Relaxed point defects in CoAs3 (Im-3)

Each is one defect in a periodic cell, named by the atoms that it adds and removes. Nearby atoms may have rearranged, and its site needn't be the most stable one. Unless it was free, the lattice is the bulk crystal's, which may come from another functional.

One interstitial N atom (As48Co16N, charge -3), loosely relaxed in r2SCAN:
65
Lattice="-8.2001 -8.2001 0 -8.2001 0 -8.2001 0 -8.2001 -8.2001" pbc="T T T"
As -12.293 -13.586 -15.101
As -12.315 -11.092 -15.113
Co -14.377 -14.321 -14.358
Co -10.281 -10.25 -14.384
As -8.209 -9.285 -14.064
As -15.099 -12.286 -13.519
As -9.488 -12.268 -13.539
As -8.225 -6.899 -13.539
As -13.528 -15.106 -12.349
As -11.057 -15.095 -12.322
As -13.517 -9.501 -12.312
As -11.028 -9.508 -12.293
As -9.501 -12.298 -11.065
As -15.092 -12.303 -11.035
As -8.214 -9.463 -11.033
As -8.194 -7.024 -10.956
Co -14.355 -10.227 -10.283
Co -10.252 -6.156 -10.251
Co -6.129 -6.182 -10.286
Co -10.248 -14.358 -10.248
Co -10.271 -10.266 -10.222
Co -6.146 -10.253 -10.239
As -12.306 -13.538 -9.502
As -12.331 -11.062 -9.499
As -13.532 -8.178 -9.498
As -5.397 -8.208 -9.457
As -10.943 -8.21 -9.375
As -2.788 -8.211 -9.442
As -9.438 -13.613 -8.186
As -6.973 -13.579 -8.202
As -9.443 -11.007 -8.203
As -6.972 -10.989 -8.217
As -9.381 -5.45 -8.196
As -6.943 -5.388 -8.219
As -9.5 -2.875 -8.232
As -7.123 -2.346 -8.214
N -7.736 -0.482 -7.717
As -14.096 -8.193 -7.129
As -5.41 -8.199 -6.984
As -2.821 -8.197 -6.98
As -10.994 -8.194 -6.948
As -4.11 -5.327 -6.902
As -4.098 -2.84 -6.905
Co -10.221 -10.26 -6.151
Co -6.151 -10.247 -6.16
Co -6.15 -6.17 -6.153
Co -10.211 -6.126 -6.142
Co -2.067 -6.139 -6.147
Co -6.105 -2.091 -6.117
As -8.195 -9.428 -5.406
As -8.189 -6.95 -5.4
As -6.895 -4.096 -5.359
As -1.301 -4.1 -5.328
As -5.33 -6.896 -4.119
As -2.859 -6.91 -4.103
As -5.354 -1.299 -4.106
As -2.873 -1.301 -4.103
As -6.903 -4.091 -2.884
As -1.295 -4.113 -2.865
As -8.207 -9.434 -2.822
As -8.192 -6.966 -2.787
Co -6.143 -6.138 -2.064
Co -2.06 -2.064 -2.066
As -4.091 -5.344 -1.3
As -4.106 -2.869 -1.312

One interstitial N atom (As48Co16N, charge -1), loosely relaxed in r2SCAN:
65
Lattice="-8.2001 -8.2001 0 -8.2001 0 -8.2001 0 -8.2001 -8.2001" pbc="T T T"
N -9.079 -9.086 -15.501
As -12.295 -13.531 -15.102
As -12.303 -11.051 -15.12
Co -14.343 -14.345 -14.346
Co -10.265 -10.264 -14.345
As -8.168 -9.353 -13.763
As -9.482 -12.301 -13.551
As -8.191 -6.917 -13.556
As -15.099 -12.301 -13.531
As -13.538 -15.104 -12.305
As -11.067 -15.095 -12.316
As -13.53 -9.5 -12.3
As -11.052 -9.487 -12.297
As -15.102 -12.307 -11.066
As -9.501 -12.295 -11.078
As -8.201 -9.437 -10.961
As -8.208 -6.994 -10.963
Co -10.258 -14.344 -10.257
Co -14.35 -10.257 -10.258
Co -10.271 -6.164 -10.269
Co -6.149 -6.149 -10.254
Co -10.261 -10.251 -10.243
Co -6.145 -10.264 -10.236
As -12.308 -13.536 -9.501
As -12.303 -11.062 -9.506
As -2.842 -8.19 -9.477
As -13.607 -8.208 -9.436
As -11.013 -8.203 -9.448
As -5.431 -8.205 -9.404
As -9.437 -13.593 -8.195
As -6.968 -13.609 -8.185
As -9.437 -10.995 -8.213
As -6.966 -11.009 -8.207
As -9.444 -5.426 -8.207
As -6.994 -5.428 -8.196
As -6.923 -2.847 -8.217
As -9.359 -2.636 -8.23
As -13.592 -8.2 -6.97
As -10.998 -8.201 -6.975
As -5.437 -8.205 -6.965
As -2.64 -8.174 -7.042
As -4.11 -5.356 -6.898
As -4.092 -2.874 -6.91
Co -6.166 -10.259 -6.152
Co -10.251 -10.249 -6.155
Co -10.248 -6.161 -6.154
Co -6.131 -2.06 -6.162
Co -6.17 -6.146 -6.145
Co -2.044 -6.135 -6.145
As -8.204 -9.435 -5.402
As -8.207 -6.958 -5.397
As -6.895 -4.099 -5.33
As -1.3 -4.092 -5.329
As -5.346 -6.9 -4.111
As -2.876 -6.896 -4.116
As -5.353 -1.304 -4.085
As -2.874 -1.298 -4.104
As -6.906 -4.102 -2.862
As -1.305 -4.107 -2.855
As -8.203 -9.438 -2.811
As -8.208 -6.963 -2.8
Co -2.058 -2.045 -2.069
Co -6.157 -6.156 -2.045
As -4.103 -5.34 -1.3
As -4.098 -2.869 -1.31

One interstitial N atom (As48Co16N, charge +1), loosely relaxed in r2SCAN:
65
Lattice="-8.2001 -8.2001 0 -8.2001 0 -8.2001 0 -8.2001 -8.2001" pbc="T T T"
N -9.118 -9.125 -15.471
As -12.294 -13.533 -15.099
As -12.319 -11.054 -15.106
Co -14.342 -14.344 -14.349
Co -10.278 -10.257 -14.344
As -8.143 -9.342 -13.763
As -9.481 -12.306 -13.556
As -8.192 -6.9 -13.57
As -15.103 -12.299 -13.534
As -13.534 -15.099 -12.311
As -11.064 -15.096 -12.317
As -13.538 -9.498 -12.299
As -11.064 -9.481 -12.29
As -15.102 -12.302 -11.071
As -9.497 -12.298 -11.082
As -8.204 -6.963 -10.992
As -8.205 -9.414 -10.862
Co -10.256 -14.341 -10.261
Co -14.346 -10.258 -10.261
Co -6.148 -6.145 -10.26
Co -6.168 -10.251 -10.25
Co -10.246 -10.246 -10.245
Co -10.256 -6.163 -10.242
As -12.303 -13.534 -9.502
As -12.297 -11.061 -9.505
As -2.834 -8.186 -9.486
As -13.619 -8.206 -9.438
As -11.032 -8.206 -9.438
As -5.42 -8.197 -9.426
As -9.439 -13.594 -8.199
As -6.966 -13.613 -8.192
As -9.441 -11.013 -8.204
As -6.969 -11.02 -8.205
As -9.418 -5.53 -8.201
As -6.97 -5.421 -8.204
As -6.901 -2.842 -8.219
As -9.338 -2.629 -8.246
As -13.59 -8.197 -6.97
As -11.007 -8.208 -6.967
As -5.476 -8.203 -6.987
As -2.655 -8.158 -7.046
As -4.107 -5.356 -6.904
As -4.091 -2.874 -6.909
Co -10.253 -10.253 -6.151
Co -6.167 -10.249 -6.154
Co -10.248 -6.163 -6.158
Co -6.167 -6.158 -6.153
Co -6.127 -2.06 -6.165
Co -2.044 -6.134 -6.144
As -8.209 -9.437 -5.401
As -8.209 -6.963 -5.394
As -6.892 -4.101 -5.336
As -1.304 -4.095 -5.327
As -5.346 -6.907 -4.114
As -2.874 -6.888 -4.109
As -5.347 -1.294 -4.094
As -2.872 -1.296 -4.103
As -6.908 -4.106 -2.871
As -1.3 -4.102 -2.856
As -8.199 -9.443 -2.818
As -8.208 -6.968 -2.798
Co -6.158 -6.154 -2.053
Co -2.06 -2.042 -2.071
As -4.103 -5.333 -1.286
As -4.1 -2.855 -1.307

One interstitial N atom (As48Co16N, charge +3), loosely relaxed in r2SCAN:
65
Lattice="-8.2001 -8.2001 0 -8.2001 0 -8.2001 0 -8.2001 -8.2001" pbc="T T T"
N -9.036 -9.1 -15.466
As -12.299 -13.516 -15.085
Co -10.253 -10.234 -14.357
Co -14.337 -14.333 -14.343
As -8.119 -9.349 -13.66
As -8.176 -6.896 -13.553
As -15.1 -12.284 -13.538
As -13.53 -15.095 -12.312
As -11.066 -15.095 -12.315
As -13.536 -9.488 -12.3
As -11.061 -9.481 -12.299
As -15.099 -12.3 -11.074
As -9.501 -12.296 -11.087
As -8.186 -6.978 -11.002
As -8.205 -9.437 -10.939
Co -10.26 -14.339 -10.254
Co -14.35 -10.256 -10.259
Co -6.162 -10.262 -10.258
Co -10.258 -10.248 -10.26
Co -6.144 -6.145 -10.26
Co -10.235 -6.169 -10.213
As -12.303 -13.531 -9.503
As -12.297 -11.064 -9.503
As -5.451 -8.207 -9.45
As -2.855 -8.181 -9.496
As -13.621 -8.2 -9.434
As -11.046 -8.224 -9.437
As -9.309 -2.517 -8.263
As -9.434 -13.563 -8.199
As -6.961 -13.617 -8.186
As -9.443 -10.996 -8.215
As -6.974 -11.043 -8.231
As -9.385 -5.766 -8.193
As -6.962 -5.403 -8.214
As -6.89 -2.831 -8.212
As -2.456 -8.125 -7.095
As -13.61 -8.199 -6.962
As -11.04 -8.223 -6.961
As -5.836 -8.206 -7.029
As -4.108 -11.016 -6.937
As -4.1 -5.378 -6.913
As -4.095 -2.887 -6.911
Co -6.186 -10.215 -6.174
Co -10.245 -6.16 -6.168
Co -6.174 -6.192 -6.162
Co -6.128 -2.068 -6.157
Co -10.259 -10.261 -6.149
Co -2.028 -6.124 -6.134
As -8.238 -9.435 -5.366
As -9.468 -4.096 -5.377
As -8.226 -6.953 -5.328
As -6.895 -4.111 -5.336
As -1.299 -4.09 -5.32
As -5.336 -6.915 -4.103
As -2.859 -6.885 -4.104
As -5.339 -1.302 -4.093
As -2.872 -1.291 -4.104
As -6.911 -4.112 -2.874
As -8.198 -9.437 -2.81
As -8.208 -6.958 -2.762
As -1.28 -4.097 -2.845
Co -2.067 -2.033 -2.071
Co -6.152 -6.152 -2.047
As -4.1 -5.335 -1.267
As -4.104 -2.861 -1.312

One interstitial N atom (As48Co16N, atomic moments summing to 0.8 μB), loosely relaxed in r2SCAN:
65
Lattice="-8.2001 -8.2001 0 -8.2001 0 -8.2001 0 -8.2001 -8.2001" pbc="T T T"
N -9.102 -9.109 -15.485
As -12.295 -13.534 -15.104
As -12.312 -11.054 -15.114
Co -14.342 -14.346 -14.348
Co -10.274 -10.262 -14.347
As -8.152 -9.343 -13.771
As -9.482 -12.306 -13.554
As -8.192 -6.904 -13.564
As -15.099 -12.299 -13.532
As -13.536 -15.103 -12.307
As -11.066 -15.098 -12.318
As -13.533 -9.497 -12.3
As -11.058 -9.48 -12.294
As -15.104 -12.305 -11.068
As -9.499 -12.298 -11.081
As -8.208 -6.968 -10.982
As -8.205 -9.416 -10.874
Co -10.258 -14.344 -10.261
Co -14.345 -10.259 -10.261
Co -10.266 -6.165 -10.259
Co -6.15 -6.148 -10.256
Co -6.157 -10.257 -10.245
Co -10.252 -10.249 -10.244
As -12.307 -13.538 -9.501
As -12.299 -11.064 -9.505
As -2.836 -8.189 -9.48
As -13.612 -8.208 -9.438
As -11.024 -8.204 -9.443
As -5.421 -8.201 -9.414
As -9.439 -13.595 -8.2
As -6.967 -13.611 -8.189
As -9.439 -11.007 -8.206
As -6.966 -11.015 -8.204
As -9.437 -5.454 -8.206
As -6.985 -5.425 -8.199
As -6.913 -2.846 -8.22
As -9.351 -2.655 -8.235
As -13.586 -8.198 -6.971
As -10.999 -8.204 -6.973
As -5.448 -8.203 -6.973
As -2.65 -8.165 -7.041
As -4.109 -5.355 -6.9
As -4.09 -2.874 -6.911
Co -10.252 -10.251 -6.152
Co -6.166 -10.254 -6.153
Co -10.248 -6.162 -6.157
Co -6.127 -2.059 -6.166
Co -6.168 -6.149 -6.147
Co -2.044 -6.135 -6.146
As -8.206 -9.436 -5.401
As -8.207 -6.961 -5.401
As -6.892 -4.098 -5.333
As -1.303 -4.094 -5.328
As -5.347 -6.901 -4.112
As -2.878 -6.89 -4.115
As -5.348 -1.298 -4.092
As -2.871 -1.299 -4.102
As -6.907 -4.105 -2.867
As -1.306 -4.106 -2.856
As -8.2 -9.441 -2.812
As -8.209 -6.968 -2.803
Co -2.056 -2.043 -2.066
Co -6.161 -6.157 -2.048
As -4.105 -5.338 -1.297
As -4.099 -2.861 -1.31

One interstitial N atom (As48Co16N, charge +2, atomic moments summing to 0.8 μB), loosely relaxed in r2SCAN:
65
Lattice="-8.2001 -8.2001 0 -8.2001 0 -8.2001 0 -8.2001 -8.2001" pbc="T T T"
As -12.31 -13.524 -15.093
As -12.314 -11.058 -15.106
Co -14.356 -14.324 -14.332
Co -10.265 -10.247 -14.338
As -8.214 -9.417 -13.558
As -8.207 -6.947 -13.62
As -15.108 -12.283 -13.506
As -9.519 -12.292 -13.525
As -13.554 -15.083 -12.292
As -11.082 -15.086 -12.302
As -13.559 -9.467 -12.285
As -11.084 -9.489 -12.28
As -9.51 -12.283 -11.06
As -8.208 -9.432 -10.989
As -8.225 -6.96 -11.044
As -6.957 -4.1 -11.016
Co -10.265 -14.332 -10.251
Co -14.375 -10.24 -10.253
Co -6.158 -10.243 -10.251
Co -10.256 -10.238 -10.24
Co -6.185 -6.172 -10.208
Co -10.264 -6.148 -10.249
As -12.316 -13.522 -9.482
As -12.318 -11.038 -9.48
As -10.866 -8.201 -9.407
As -5.36 -8.226 -9.43
As -2.789 -8.186 -9.43
As -13.764 -8.109 -9.338
N -15.491 -9.01 -9.13
As -9.446 -13.59 -8.189
As -6.975 -13.565 -8.187
As -9.448 -11.011 -8.202
As -6.974 -10.992 -8.203
As -7.032 -5.834 -8.197
As -9.452 -5.428 -8.192
As -9.499 -2.82 -8.196
As -7.103 -2.408 -8.135
As -10.972 -8.189 -6.963
As -5.358 -8.222 -6.952
As -2.781 -8.192 -6.957
As -13.545 -8.158 -6.894
As -4.107 -5.329 -6.903
As -4.113 -2.852 -6.886
Co -6.168 -6.164 -6.184
Co -10.257 -10.242 -6.15
Co -6.158 -10.241 -6.142
Co -10.264 -6.134 -6.144
Co -2.057 -6.142 -6.145
Co -6.146 -2.004 -6.122
As -8.21 -9.417 -5.459
As -8.224 -6.956 -5.388
As -6.929 -4.086 -5.375
As -1.309 -4.089 -5.33
As -5.35 -6.887 -4.113
As -2.88 -6.893 -4.11
As -5.346 -1.277 -4.071
As -2.875 -1.281 -4.091
As -6.921 -4.08 -2.886
As -1.325 -4.093 -2.867
As -8.258 -9.365 -2.751
As -8.222 -6.901 -2.832
Co -6.175 -6.107 -2.063
Co -2.068 -2.051 -2.046
As -4.116 -5.332 -1.292
As -4.114 -2.859 -1.306
